Relaxed structures: Cmcm CaSO4(100) on P-3m1 Pd3P2S8(0001)

2 cells of CaSO4(100) on 2 of Pd3P2S8(0001), with [001] along [11-20]; the film is strained by −1.6% and −3.8% in the plane and +1.4% along its normal. The learned potential PET-MAD placed the film on the substrate, for up to three pairs of terminations. DFT then relaxed up to 6 Å on each side of the interface, with the rest of the substrate held and the rest of the film rigid, and the same atoms of each slab alone.

The interface (24 Ca, 96 O, 12 P, 18 Pd and 72 S atoms), relaxed in r2SCAN+rVV10:
222
Lattice="6.8632 0 0 0 11.8874 0 0 0 60.48" pbc="T T F"
S 3.428 1.979 7.917
S 6.86 7.923 7.917
P 3.432 1.985 9.814
P 0 7.929 9.814
S 1.843 1.07 10.882
S 5.018 1.069 10.885
S 3.434 3.817 10.882
S 1.586 7.013 10.885
S 5.274 7.013 10.882
S 0.002 9.76 10.882
Pd 3.429 0 12.238
Pd 1.711 2.977 12.236
Pd 5.149 2.975 12.24
Pd 6.86 5.944 12.238
Pd 1.717 8.919 12.24
Pd 5.143 8.921 12.236
S 0.001 2.13 13.589
S 1.585 4.881 13.589
S 5.276 4.881 13.594
S 3.433 8.074 13.589
S 1.844 10.824 13.594
S 5.016 10.825 13.589
P 0 3.962 14.652
P 3.432 9.906 14.652
S 3.432 1.981 15.176
S 0 7.925 15.176
S 0 3.962 16.558
S 3.432 9.906 16.558
P 3.432 1.981 17.082
P 0 7.925 17.082
S 1.845 1.065 18.136
S 5.018 1.065 18.136
S 3.432 3.813 18.136
S 1.586 7.009 18.136
S 5.277 7.009 18.136
S 0 9.756 18.136
Pd 3.432 0 19.497
Pd 1.716 2.972 19.497
Pd 5.147 2.972 19.497
Pd 0 5.944 19.497
Pd 1.716 8.915 19.497
Pd 5.147 8.915 19.497
S 0 2.131 20.859
S 1.586 4.878 20.859
S 5.277 4.878 20.859
S 3.432 8.075 20.859
S 1.845 10.822 20.859
S 5.018 10.822 20.859
P 0 3.962 21.913
P 3.432 9.906 21.913
S 3.432 1.981 22.436
S 0 7.925 22.436
S 0 3.962 23.819
S 3.432 9.906 23.819
P 3.432 1.981 24.342
P 0 7.925 24.342
S 1.843 1.06 25.392
S 5.023 1.064 25.394
S 3.433 3.816 25.393
S 1.589 7.003 25.392
S 5.272 7.007 25.394
S 6.862 9.76 25.393
Pd 1.714 2.971 26.746
Pd 5.15 2.974 26.749
Pd 6.862 5.939 26.747
Pd 1.718 8.915 26.745
Pd 5.145 8.917 26.748
Pd 3.433 11.883 26.746
S 0.003 2.133 28.106
S 1.591 4.875 28.102
S 5.272 4.879 28.11
S 3.429 8.076 28.105
S 1.841 10.819 28.101
S 5.023 10.823 28.108
P 6.862 3.97 29.163
P 3.434 9.914 29.162
S 0.001 3.994 31.056
S 3.435 9.94 31.055
O 5.198 0.874 32.633
O 1.764 1.063 32.636
O 5.123 6.818 32.632
O 1.686 7.007 32.636
S 1.728 0.124 33.746
S 5.159 1.815 33.741
O 3.997 2.736 33.654
O 2.886 5.143 33.654
S 1.727 6.067 33.745
S 5.157 7.758 33.741
O 6.32 8.678 33.66
O 0.567 11.089 33.662
O 6.334 2.72 33.765
O 0.549 5.164 33.775
O 3.982 8.665 33.759
O 2.905 11.107 33.77
Ca 1.733 3.055 33.912
Ca 5.15 4.827 33.913
Ca 1.721 8.998 33.913
Ca 5.167 10.77 33.914
O 1.676 0.895 35.02
O 5.104 1.045 35.016
O 1.787 6.837 35.019
O 5.204 6.989 35.016
O 5.138 3.924 36.143
O 1.749 3.954 36.143
O 1.716 9.898 36.143
O 5.17 9.868 36.143
Ca 1.726 0.126 37.324
Ca 5.157 1.809 37.321
O 0.546 2.212 37.322
O 2.905 2.203 37.348
S 1.729 3.09 37.342
S 5.159 4.789 37.342
O 3.982 5.675 37.347
O 6.341 5.666 37.319
Ca 1.73 6.07 37.323
Ca 5.161 7.752 37.321
O 0.549 8.144 37.333
O 2.909 8.159 37.337
S 1.724 9.034 37.342
S 5.163 10.732 37.342
O 3.978 11.607 37.336
O 6.338 11.622 37.33
O 5.171 3.928 38.536
O 1.716 3.952 38.536
O 1.716 9.896 38.536
O 5.171 9.871 38.536
O 1.72 0.979 39.672
O 5.172 0.955 39.669
O 1.72 6.923 39.672
O 5.172 6.899 39.669
S 1.728 0.116 40.864
S 5.162 1.819 40.863
O 3.983 2.709 40.862
O 6.342 2.696 40.865
Ca 1.725 3.095 40.863
Ca 5.165 4.784 40.863
O 0.548 5.183 40.862
O 2.907 5.171 40.865
S 1.728 6.06 40.864
S 5.162 7.762 40.863
O 6.342 8.64 40.865
O 3.983 8.653 40.862
Ca 1.725 9.039 40.863
Ca 5.165 10.727 40.863
O 0.548 11.127 40.862
O 2.907 11.115 40.865
O 1.716 0.98 42.056
O 5.171 0.956 42.056
O 1.716 6.924 42.056
O 5.171 6.899 42.056
O 5.172 3.927 43.19
O 1.72 3.951 43.192
O 1.72 9.895 43.192
O 5.172 9.871 43.19
Ca 1.725 0.124 44.383
Ca 5.165 1.812 44.383
O 0.548 2.211 44.382
O 2.907 2.2 44.386
S 1.728 3.088 44.385
S 5.162 4.79 44.383
O 3.983 5.681 44.382
O 6.342 5.668 44.385
Ca 1.725 6.067 44.383
Ca 5.165 7.755 44.383
O 2.907 8.143 44.386
O 0.548 8.155 44.382
S 1.728 9.032 44.385
S 5.162 10.734 44.383
O 3.983 11.625 44.382
O 6.342 11.611 44.385
O 5.171 3.928 45.577
O 1.716 3.952 45.576
O 1.716 9.896 45.576
O 5.171 9.871 45.577
O 1.72 0.979 46.713
O 5.172 0.955 46.71
O 1.72 6.923 46.713
O 5.172 6.899 46.71
S 1.73 0.124 47.909
S 5.162 1.81 47.907
O 3.981 2.691 47.909
O 6.341 2.692 47.927
Ca 1.729 3.104 47.93
Ca 5.16 4.773 47.93
O 0.549 5.186 47.928
O 2.91 5.186 47.911
S 1.73 6.067 47.909
S 5.162 7.753 47.907
O 3.981 8.635 47.909
O 6.341 8.636 47.927
Ca 1.729 9.048 47.93
Ca 5.16 10.717 47.93
O 0.549 11.13 47.928
O 2.91 11.13 47.911
O 5.152 0.943 49.102
O 1.737 0.991 49.104
O 1.737 6.934 49.104
O 5.152 6.887 49.102
O 1.739 3.844 50.24
O 5.157 4.032 50.239
O 1.739 9.788 50.24
O 5.157 9.975 50.239
Ca 1.733 0.081 51.323
Ca 5.163 1.85 51.325
Ca 1.733 6.024 51.323
Ca 5.163 7.793 51.325
S 1.733 3.095 51.529
S 5.163 4.78 51.529
S 1.733 9.038 51.529
S 5.163 10.724 51.529
O 0.564 2.18 51.571
O 2.9 2.179 51.582
O 3.996 5.697 51.584
O 6.332 5.695 51.572
O 0.564 8.123 51.571
O 2.9 8.123 51.582
O 3.996 11.641 51.584
O 6.332 11.639 51.572
O 5.167 3.819 52.618
O 1.726 4.056 52.618
O 5.167 9.763 52.618
O 1.726 9.999 52.618

The strained slab of Cmcm CaSO4(100) alone (24 Ca, 96 O and 24 S atoms), relaxed in r2SCAN+rVV10:
144
Lattice="6.8632 0 0 0 11.8874 0 0 0 33.6" pbc="T T F"
O 5.166 0.856 6.807
O 1.729 1.074 6.808
O 5.166 6.8 6.807
O 1.728 7.017 6.808
O 3.994 2.729 7.848
O 2.9 5.145 7.849
O 3.994 8.673 7.848
O 2.9 11.089 7.85
S 1.732 0.117 7.9
S 5.162 1.813 7.899
O 6.332 2.728 7.858
O 0.562 5.146 7.859
S 1.732 6.06 7.9
S 5.162 7.757 7.899
O 6.332 8.671 7.858
O 0.562 11.089 7.859
Ca 1.732 3.05 8.09
Ca 5.162 4.824 8.09
Ca 1.732 8.993 8.09
Ca 5.162 10.768 8.09
O 1.737 0.87 9.189
O 5.157 1.06 9.188
O 1.737 6.814 9.189
O 5.156 7.004 9.188
O 5.155 3.922 10.32
O 1.736 3.952 10.32
O 1.736 9.896 10.32
O 5.155 9.866 10.32
Ca 1.73 0.124 11.493
Ca 5.161 1.807 11.492
O 0.55 2.205 11.503
O 2.909 2.207 11.52
S 1.729 3.088 11.519
S 5.163 4.786 11.519
O 3.982 5.668 11.519
O 6.341 5.67 11.501
Ca 1.731 6.068 11.493
Ca 5.161 7.75 11.492
O 0.55 8.148 11.503
O 2.909 8.151 11.52
S 1.729 9.032 11.519
S 5.163 10.73 11.519
O 3.982 11.611 11.519
O 6.341 11.614 11.501
O 1.719 3.95 12.713
O 5.173 3.925 12.713
O 1.719 9.893 12.713
O 5.173 9.869 12.713
O 1.722 0.977 13.849
O 5.174 0.953 13.847
O 1.722 6.921 13.849
O 5.174 6.897 13.847
S 1.73 0.114 15.041
S 5.165 1.816 15.04
O 3.985 2.707 15.039
O 6.345 2.694 15.042
Ca 1.728 3.093 15.04
Ca 5.167 4.782 15.04
O 0.55 5.181 15.039
O 2.91 5.169 15.042
S 1.73 6.058 15.041
S 5.165 7.76 15.04
O 6.345 8.637 15.042
O 3.985 8.65 15.039
Ca 1.728 9.037 15.04
Ca 5.167 10.725 15.04
O 0.55 11.124 15.039
O 2.91 11.113 15.042
O 1.719 0.978 16.233
O 5.173 0.954 16.233
O 1.719 6.921 16.233
O 5.173 6.897 16.233
O 1.722 3.949 17.369
O 5.174 3.925 17.367
O 1.722 9.892 17.369
O 5.174 9.868 17.367
Ca 1.728 0.121 18.561
Ca 5.167 1.81 18.56
O 0.55 2.209 18.559
O 2.91 2.197 18.563
S 1.73 3.086 18.562
S 5.165 4.788 18.56
O 3.985 5.679 18.559
O 6.345 5.666 18.562
Ca 1.728 6.065 18.561
Ca 5.167 7.753 18.56
O 2.91 8.141 18.563
O 0.55 8.153 18.559
S 1.73 9.03 18.562
S 5.165 10.732 18.56
O 3.985 11.622 18.559
O 6.345 11.609 18.562
O 1.719 3.95 19.754
O 5.173 3.925 19.754
O 1.719 9.893 19.754
O 5.173 9.869 19.754
O 1.722 0.977 20.89
O 5.174 0.953 20.887
O 1.722 6.921 20.89
O 5.174 6.897 20.887
S 1.732 0.122 22.086
S 5.164 1.808 22.084
O 3.983 2.689 22.086
O 6.343 2.69 22.104
Ca 1.732 3.102 22.107
Ca 5.163 4.771 22.107
O 0.552 5.184 22.105
O 2.912 5.184 22.088
S 1.732 6.065 22.086
S 5.164 7.751 22.084
O 3.983 8.632 22.086
O 6.343 8.633 22.104
Ca 1.732 9.046 22.107
Ca 5.163 10.715 22.107
O 0.552 11.128 22.105
O 2.912 11.127 22.088
O 5.154 0.941 23.279
O 1.74 0.989 23.281
O 1.74 6.932 23.281
O 5.154 6.885 23.279
O 1.741 3.842 24.417
O 5.159 4.029 24.416
O 1.741 9.786 24.417
O 5.159 9.973 24.416
Ca 1.735 0.078 25.5
Ca 5.165 1.847 25.502
Ca 1.735 6.022 25.5
Ca 5.165 7.791 25.502
O 0.566 2.177 25.748
S 1.735 3.092 25.707
S 5.165 4.778 25.706
O 6.335 5.693 25.749
O 0.566 8.121 25.748
S 1.735 9.036 25.707
S 5.165 10.722 25.706
O 6.335 11.636 25.749
O 2.902 2.177 25.759
O 3.998 5.695 25.761
O 2.902 8.12 25.759
O 3.998 11.639 25.761
O 5.169 3.817 26.795
O 1.729 4.054 26.795
O 5.169 9.761 26.795
O 1.729 9.997 26.795
